Relaxed point defects in Th2CuAu3 (P6/mmm)

Each is one defect in a periodic cell, named by the atoms that it adds and removes. Nearby atoms may have rearranged, and its site needn't be the most stable one. Unless it was free, the lattice is the bulk crystal's, which may come from another functional.

One Cu vacancy (Au24Cu7Th16), relaxed in r2SCAN:
47
Lattice="-4.6498 8.0537 0 9.2996 0 0 0 0 -14.1448" pbc="T T T"
Au 2.38 1.374 -12.377
Au 6.919 1.374 -12.377
Cu 4.65 2.685 -12.377
Au 0 2.898 -12.377
Au 4.65 5.305 -12.377
Au -2.14 6.604 -12.377
Au 2.14 6.604 -12.377
Th 0 0 -10.596
Th 4.65 0.025 -10.59
Th 2.346 4.015 -10.59
Th 6.953 4.015 -10.59
Cu 4.65 2.685 -8.86
Au 0 2.784 -8.862
Au -2.238 6.661 -8.862
Au 2.238 6.661 -8.862
Au 2.4 1.386 -8.848
Au 6.9 1.386 -8.848
Au 4.65 5.283 -8.848
Cu 0 5.369 -8.76
Th 0 0 -7.082
Th 4.65 0.007 -7.072
Th 2.331 4.023 -7.072
Th 6.969 4.023 -7.072
Au 2.404 1.388 -5.304
Au 6.896 1.388 -5.304
Cu 4.65 2.685 -5.304
Au 0 2.777 -5.304
Au 4.65 5.278 -5.304
Cu 0 5.369 -5.304
Au -2.245 6.665 -5.304
Au 2.245 6.665 -5.304
Th 0 0 -3.526
Th 4.65 0.007 -3.537
Th 2.331 4.023 -3.537
Th 6.969 4.023 -3.537
Au 2.4 1.386 -1.76
Au 6.9 1.386 -1.76
Au 4.65 5.283 -1.76
Cu 0 5.369 -1.849
Cu 4.65 2.685 -1.749
Au 0 2.784 -1.747
Au -2.238 6.661 -1.747
Au 2.238 6.661 -1.747
Th 0 0 -0.013
Th 4.65 0.025 -0.019
Th 2.346 4.015 -0.019
Th 6.953 4.015 -0.019
